Relaxed structures from a DFT study of an O vacancy near the interface of amorphous SiO2 on amorphous InGaZnO4

They can include metastable forms and reference structures, such as a clean host or a free molecule. Learned potentials proposed many of the starting structures, and made any amorphous part.

A periodic cell (Ga40In40O299Si70Zn40), relaxed in HSE06:
489
Lattice="11 11 0 -11 11 0 0 0 26.3236" pbc="T T T"
O -3.389 9.953 0.139
Si 9.34 10.042 0.123
Si -1.7 10.075 0.085
O 7.66 9.92 0.248
O 9.793 11.509 0.449
O -1.276 11.552 0.403
O -4.271 12.921 0.365
O 6.763 12.872 0.391
O 1.577 18.543 0.385
O 1.534 7.518 0.521
O 4.683 14.72 0.538
Zn -2.118 2.125 0.575
Zn 0.433 5.812 0.601
Zn -2.159 13.168 0.606
O -6.356 14.757 0.554
Zn 0.44 16.874 0.582
O 2.171 2.493 0.727
O -8.896 10.425 0.721
Ga 6.298 11.145 0.734
Ga -4.713 11.178 0.665
O 2.166 13.556 0.748
O 2.192 10.5 0.83
In -5.614 5.766 0.871
In 5.348 5.798 0.911
O -1.471 6.055 0.994
O -1.463 17.119 1.02
O -4.352 7.419 1.09
O 6.606 7.445 1.106
O -1.031 9.049 1.175
O -0.918 19.992 1.174
Ga 1.037 20.009 1.591
In -2.402 7.595 1.886
Ga 0.897 8.714 1.944
In -2.475 18.593 1.94
Zn 2.99 3.877 1.995
Zn 2.94 14.908 2.022
O -1.929 3.203 2.163
O 1.052 4.739 2.202
In -9.102 12.026 2.204
In 1.898 12.028 2.212
O -1.98 14.238 2.202
O 0.984 15.816 2.227
O -4.83 10.931 2.447
O 6.012 10.799 2.486
O 4.262 16.386 2.615
O 4.293 5.403 2.685
Zn 4.599 9.402 2.785
Ga -0.32 3.622 2.888
O 2.678 8.468 2.863
Ga -0.344 14.639 2.896
O 2.155 19.271 2.938
O -10.286 10.395 2.994
O -0.075 7.488 3.103
Zn -5.992 9.51 3.139
O 0.728 10.27 3.115
O -7.513 10.771 3.241
O -5.028 13.865 3.238
O 5.954 13.855 3.183
O 0.39 13.008 3.283
O 0.486 2.073 3.405
O 3.486 10.948 3.385
O -7.863 13.451 3.415
Zn 7.821 13.523 3.43
Zn -3.171 13.53 3.507
O 3.075 13.549 3.47
Zn 3.468 17.966 3.596
O -2.895 8.567 3.655
O 8.064 8.582 3.67
Zn 3.632 6.999 3.772
Ga -5.451 15.546 3.822
Ga 5.506 15.532 3.78
O -4.002 5.592 3.898
Zn 0.767 5.917 3.924
Zn 7.388 10.33 3.881
Zn -3.533 10.361 3.935
O -4.001 16.657 3.949
Zn 0.643 17.037 3.892
In -6.051 12.209 3.956
In 5.011 12.223 4.027
Ga -8.873 9.789 4.109
O -5.982 7.975 4.221
Ga 2.204 9.858 4.175
O 8.518 11.88 4.213
O 5.094 8.217 4.303
O -2.492 11.907 4.377
O -0.682 4.55 4.501
In -0.409 0.587 4.606
O -0.681 15.477 4.558
In -0.962 18.965 4.579
In -0.366 11.651 4.672
In -1.1 8.17 4.788
Zn -4.215 7.365 4.86
Zn 6.84 7.453 4.909
O 2.326 17.116 4.915
O 2.386 6.135 4.951
O -5.167 10.575 5.001
Ga -8.501 13.164 5.161
Ga 2.539 13.212 5.211
O 6.125 10.914 5.278
In -2.631 4.943 5.386
O -9.283 11.499 5.355
O 1.715 11.57 5.411
O 4.729 15.584 5.446
In -2.588 16.018 5.406
O -6.263 15.577 5.474
O -0.456 20.729 5.542
O -3.696 14.233 5.641
O 7.256 14.172 5.594
O -8.334 8.999 5.686
O 2.578 9.017 5.729
O -0.473 9.854 5.694
O -2.461 6.958 5.82
O -6.78 12.842 5.871
O 4.238 12.898 5.924
O -2.409 18.012 5.89
Zn -6.157 9.157 6.006
Zn 5.035 9.335 5.995
O 0.146 7.032 6.114
O 1.837 3.545 6.216
Ga 3.115 16.008 6.245
O 0.185 18.017 6.231
O -0.908 1.84 6.278
Zn -0.162 3.64 6.316
Ga 3.115 4.963 6.292
In 7.903 12.273 6.345
O 1.867 14.566 6.311
O -0.816 12.889 6.368
Zn -0.127 14.719 6.388
Ga 1.853 7.526 6.537
In -2.932 12.423 6.486
Ga 1.886 18.53 6.523
Ga 5.608 14.527 6.745
Ga -5.357 14.555 6.762
O -4.83 7.932 6.944
O 6.212 7.977 6.982
In -9.009 10.483 7.237
O -1.572 4.793 7.28
O -2.883 10.514 7.292
In 1.974 10.486 7.272
O -1.578 15.817 7.346
O 8.195 10.506 7.36
O 3.018 17.389 7.437
Zn -0.955 20.772 7.413
O 2.934 6.355 7.463
Ga -1.02 6.635 7.524
Zn -1.012 9.854 7.566
O -6.78 10.153 7.597
O 4.212 10.163 7.577
Ga -6.521 11.975 7.609
O -4.879 12.834 7.586
O 6.109 12.834 7.616
Ga -1.019 17.673 7.572
O -4.422 4.912 7.669
Ga 4.477 11.983 7.668
O -4.442 15.934 7.725
Ga -3.533 8.879 7.834
Ga 7.531 8.88 7.881
O -7.036 14.872 7.892
O 4.005 14.895 7.92
O -8.287 12.264 8.136
O -1.838 8.155 8.225
O 1.566 8.62 8.2
O 2.708 12.273 8.181
O 1.626 19.632 8.194
Zn -0.666 1.618 8.307
O -1.793 19.176 8.334
Zn -5.33 6.607 8.384
Zn 5.71 6.661 8.421
O -10.735 10.934 8.372
Zn -0.591 12.688 8.421
O 8.469 13.227 8.431
Ga 2.364 3.008 8.464
O 0.273 10.968 8.454
O -2.503 13.258 8.484
Ga 2.395 14.044 8.454
Ga -3.05 4.027 8.592
Ga -3.042 15.069 8.63
O 0.532 3.247 8.72
O 0.323 6.175 8.803
O 0.562 14.287 8.773
O 0.345 17.196 8.858
In 2.274 6.965 9.413
Ga -4.273 12.511 9.424
Ga 6.782 12.495 9.405
In 2.294 17.967 9.406
O -6.648 7.64 9.508
O 4.335 7.642 9.508
O -4.177 9.193 9.547
O 6.828 9.178 9.577
Ga -0.233 4.668 9.657
In -6.285 9.632 9.706
In 4.73 9.625 9.72
O -6.021 11.743 9.672
O 4.999 11.724 9.687
Ga -0.225 15.7 9.698
Zn -6.209 15.094 9.814
Zn 4.817 15.082 9.832
O -2.064 4.875 9.924
O -4.409 14.326 9.93
O 6.614 14.312 9.931
Zn 0.888 20.623 9.949
Zn 0.893 9.632 9.995
O -2.059 15.878 9.982
O -7.912 14.013 10.249
O 3.106 14.019 10.259
O -4.699 6.15 10.431
O -4.686 17.182 10.453
O 3.498 5.552 10.573
O 3.495 16.559 10.574
O -8.157 10.13 10.748
O 2.836 10.123 10.75
O 10.31 10.365 10.844
O -3.363 11.745 10.815
O 7.659 11.732 10.823
In -2.685 9.718 10.871
In 8.353 9.702 10.867
O -0.718 10.351 10.863
In -7.854 12.123 11.024
In 3.143 12.121 11.009
O 1.379 7.989 11.101
O 1.388 18.999 11.103
Ga -3.067 5.829 11.214
O 0.53 4.96 11.319
Ga -6.216 6.738 11.316
Ga 4.779 6.736 11.325
Ga -3.065 16.852 11.251
O -1.224 2.5 11.449
O 0.539 15.96 11.359
Zn 2.362 4.28 11.532
O -1.227 13.49 11.456
Zn 2.375 15.285 11.535
O -2.011 7.252 11.67
O -1.999 18.27 11.688
In -3.253 13.661 11.817
In 7.749 13.657 11.807
Ga -0.403 0.892 11.861
Ga -0.412 11.882 11.881
O 1.289 1.593 12.011
O 1.284 12.573 12.01
O -6.254 8.487 12.063
O 4.743 8.49 12.063
In 0.123 6.893 12.349
O -5.269 13.489 12.354
O 5.735 13.494 12.356
In 0.14 17.9 12.362
Zn -0.423 3.825 12.628
O -3.394 4.627 12.573
Zn -0.43 14.826 12.638
O -3.404 15.628 12.588
In -8.308 8.912 12.72
In 2.695 8.908 12.733
O -3.438 9.485 12.783
O 7.571 9.489 12.78
O 4.574 5.711 13.076
O -7.379 12.135 13.085
O 3.621 12.133 13.073
O 4.579 16.711 13.074
O 2.196 6.852 13.384
O -1.068 11.025 13.439
O 9.941 11.031 13.422
O 2.202 17.855 13.393
O 2.47 4.166 13.463
Zn -2.492 7.905 13.508
Ga -5.246 9.193 13.525
Ga 5.761 9.199 13.522
Si -5.865 12.538 13.549
Si 5.132 12.539 13.545
O 2.477 15.168 13.467
Zn -2.477 18.925 13.528
O -0.744 5.482 13.659
O -0.601 8.368 13.704
O -5.059 11.128 13.676
O 5.94 11.13 13.676
Zn 7.922 11.198 13.729
O -0.758 16.489 13.665
O -0.584 19.378 13.715
O -9.618 10.127 13.764
O 1.37 10.108 13.767
Zn -3.083 11.189 13.759
Si 3.126 5.621 13.897
In -5.033 15.229 13.9
In 5.973 15.226 13.889
Si 3.135 16.622 13.901
In 1.922 2.059 14.015
O -2.756 13.087 14.011
In 1.929 13.067 14.007
O 8.243 13.089 14.008
O -0.126 2.676 14.163
Si -0.16 9.852 14.163
O -0.126 13.674 14.162
Si -0.148 20.869 14.159
O -4.312 7.785 14.412
O 6.692 7.788 14.409
O -6.906 9.215 14.52
O 4.095 9.212 14.517
O -5.858 13.544 14.783
O 5.13 13.546 14.778
Si -1.522 2.536 14.983
Si -1.52 13.534 14.985
Si -1.229 5.442 15.199
Si -1.235 16.442 15.206
O -2.326 6.633 15.42
O -2.33 17.634 15.435
O -1.898 4.015 15.542
O -4.635 5.321 15.51
O 3.428 5.642 15.484
O -1.898 15.011 15.547
O -4.643 16.33 15.517
O 3.436 16.64 15.488
Si -3.97 6.738 15.621
Si -3.973 17.745 15.624
O -0.632 9.999 15.722
O -0.617 21.021 15.718
O -8.883 12.996 15.986
O 2.122 13.001 15.977
O 0.048 5.677 16.142
Si -6.925 9.687 16.083
Si 4.072 9.681 16.081
O 0.045 16.675 16.145
O -1.274 1.536 16.223
O -1.265 12.527 16.218
O -5.609 10.599 16.287
O 5.399 10.575 16.291
O -8.236 10.506 16.519
O 2.765 10.509 16.509
O -3.096 10.766 16.482
O 7.912 10.754 16.488
Si -1.488 10.991 16.661
Si 9.516 10.998 16.663
Si 3.607 5.12 17.011
O -4.32 7.399 17.048
O 6.669 7.413 17.046
Si 3.61 16.119 17.014
O 4.229 8.445 17.093
O -6.75 8.455 17.096
Si 2.486 11.99 17.142
O -6.601 14.737 17.059
O 4.406 14.739 17.073
Si -8.513 11.987 17.152
Si -4.481 11.19 17.252
Si 6.525 11.175 17.252
O -4.678 12.787 17.404
O 6.323 12.773 17.387
O 2.112 4.965 17.633
Si 0.593 5.509 17.637
O 2.111 15.963 17.631
Si 0.591 16.506 17.639
Si -5.712 7.497 17.87
Si 5.277 7.497 17.869
Si -6.03 13.53 17.936
Si 4.977 13.518 17.93
O 4.479 6.106 17.96
O -7.198 12.417 18.014
O 3.801 12.412 18.007
O 4.478 17.112 17.96
O -1.061 10.745 18.188
O 9.945 10.748 18.189
O -9.705 11.902 18.238
O 1.284 11.911 18.219
O 0.562 6.992 18.292
O 0.56 17.988 18.298
O -0.381 4.528 18.486
O -0.386 15.532 18.493
O -4.53 10.54 18.732
O 6.477 10.536 18.738
Si -0.064 11.696 19.045
Si -0.056 0.684 19.058
O -0.887 2.05 19.294
O -5.242 8.079 19.317
O 5.746 8.076 19.317
O -0.909 13.055 19.275
O -5.642 14.107 19.406
O 5.385 14.071 19.404
O 2.6 8.112 19.602
O 2.599 19.095 19.606
Si 1.158 7.383 19.725
Si 1.161 18.361 19.733
Si -0.632 3.563 19.753
Si -0.64 14.559 19.755
Si -5.126 9.603 19.894
Si 5.88 9.596 19.898
O -6.654 9.947 20.323
O 4.357 9.956 20.333
O 3.147 14.979 20.404
O 3.135 4.011 20.464
O 0.174 8.397 20.506
O -10.715 11 20.472
O 0.287 11.029 20.463
O 0.178 19.365 20.53
O 1.357 6.032 20.573
Si 4.727 14.829 20.648
O 1.369 17 20.566
O 0.673 3.518 20.692
O -1.869 4.095 20.674
O 0.675 14.488 20.677
Si -6.282 14.849 20.668
O -1.864 15.091 20.694
O 5.281 16.343 20.838
O 5.277 5.358 20.879
Si -7.658 8.809 20.859
Si 3.338 8.826 20.86
Si 1.784 4.581 21.103
Si 1.804 15.541 21.068
O -4.27 9.786 21.242
O 6.746 9.751 21.244
Si 0.621 9.725 21.333
Si 0.625 20.699 21.346
O -6.929 7.641 21.728
O 4.052 7.657 21.739
O -8.803 9.562 21.716
O 2.192 9.585 21.708
Si -5.956 6.39 22.041
O -6.003 13.991 22.005
O 4.988 13.996 22.006
Si 5.013 6.406 22.077
Si -2.16 3.956 22.257
Si -2.161 14.964 22.277
O -4.494 6.948 22.389
O 6.469 6.963 22.447
O -3.429 14.012 22.54
O 7.562 14.02 22.514
O 1.911 4.731 22.7
O -0.156 9.815 22.723
O 1.969 15.661 22.661
O -0.146 20.791 22.742
O -2.078 8.031 22.83
Si -4.232 10.357 22.772
Si 6.785 10.352 22.762
O 6.104 11.815 22.834
O -2.094 19.031 22.844
O -4.905 11.824 22.896
O -0.831 3.421 23
O -2.44 5.403 22.977
Si -4.868 13.424 22.991
Si 6.135 13.41 22.972
O -0.828 14.452 23.029
O -2.469 16.411 22.983
O -2.652 10.591 23.085
O 8.364 10.596 23.081
Si -3.122 6.868 23.192
Si -3.141 17.874 23.218
O 4.355 5.575 23.333
O 4.414 16.543 23.299
Si -1.552 9.464 23.403
Si 9.449 9.458 23.414
O -4.89 9.345 23.819
O 6.137 9.366 23.839
Si 2.903 5.092 23.902
Si 2.958 16.057 23.852
O 5.811 13.847 24.499
O -5.224 13.912 24.497
Si -0.431 3.456 24.57
Si -0.421 14.498 24.599
O 2.383 17.38 24.603
O 2.345 6.387 24.717
O 0.736 2.372 24.831
O 2.947 3.737 24.809
O -3.401 6.901 24.797
O 2.988 14.742 24.807
O -3.405 17.919 24.826
O 0.752 13.421 24.856
O -8.113 9.109 24.987
O -1.298 9.408 24.988
O -1.307 20.401 25.003
O 2.824 9.127 25.086
O -8.022 11.949 25.094
O 3.001 11.975 25.13
O -0.11 4.944 25.173
O -0.11 15.996 25.182
O -1.853 3.175 25.324
Si 2.244 2.391 25.427
O -1.844 14.228 25.363
Si 2.264 13.419 25.453
In -2.29 5.271 25.642
In -4.795 8.429 25.608
In 6.176 8.448 25.623
Si 2.788 18.588 25.593
Si 2.73 7.615 25.708
In -2.3 16.302 25.685
Si -7.807 10.491 25.815
Si 3.187 10.522 25.886
O -6.679 7.262 26.107
Si -5.048 14.235 26.07
Si 5.984 14.186 26.068
O 4.279 7.295 26.181
O -4.106 4.536 26.286
O 4.801 10.326 26.296
O -6.23 10.356 26.293
O -4.141 15.582 26.308
